Relaxed crystal structures

La3PbSn6 (Cmmm), relaxed in r2SCAN:
{"group": "Cmmm", "cell": {"a": 4.596, "b": 27.031, "c": 4.701}, "sites": [["La", "2a", 0, 0, 0], ["La", "4i", 0, 0.1837, 0], ["Pb", "2c", 0.5, 0, 0.5], ["Sn", "4i", 0, 0.4058, 0], ["Sn", "4j", 0, 0.0951, 0.5], ["Sn", "4j", 0, 0.2856, 0.5]]}
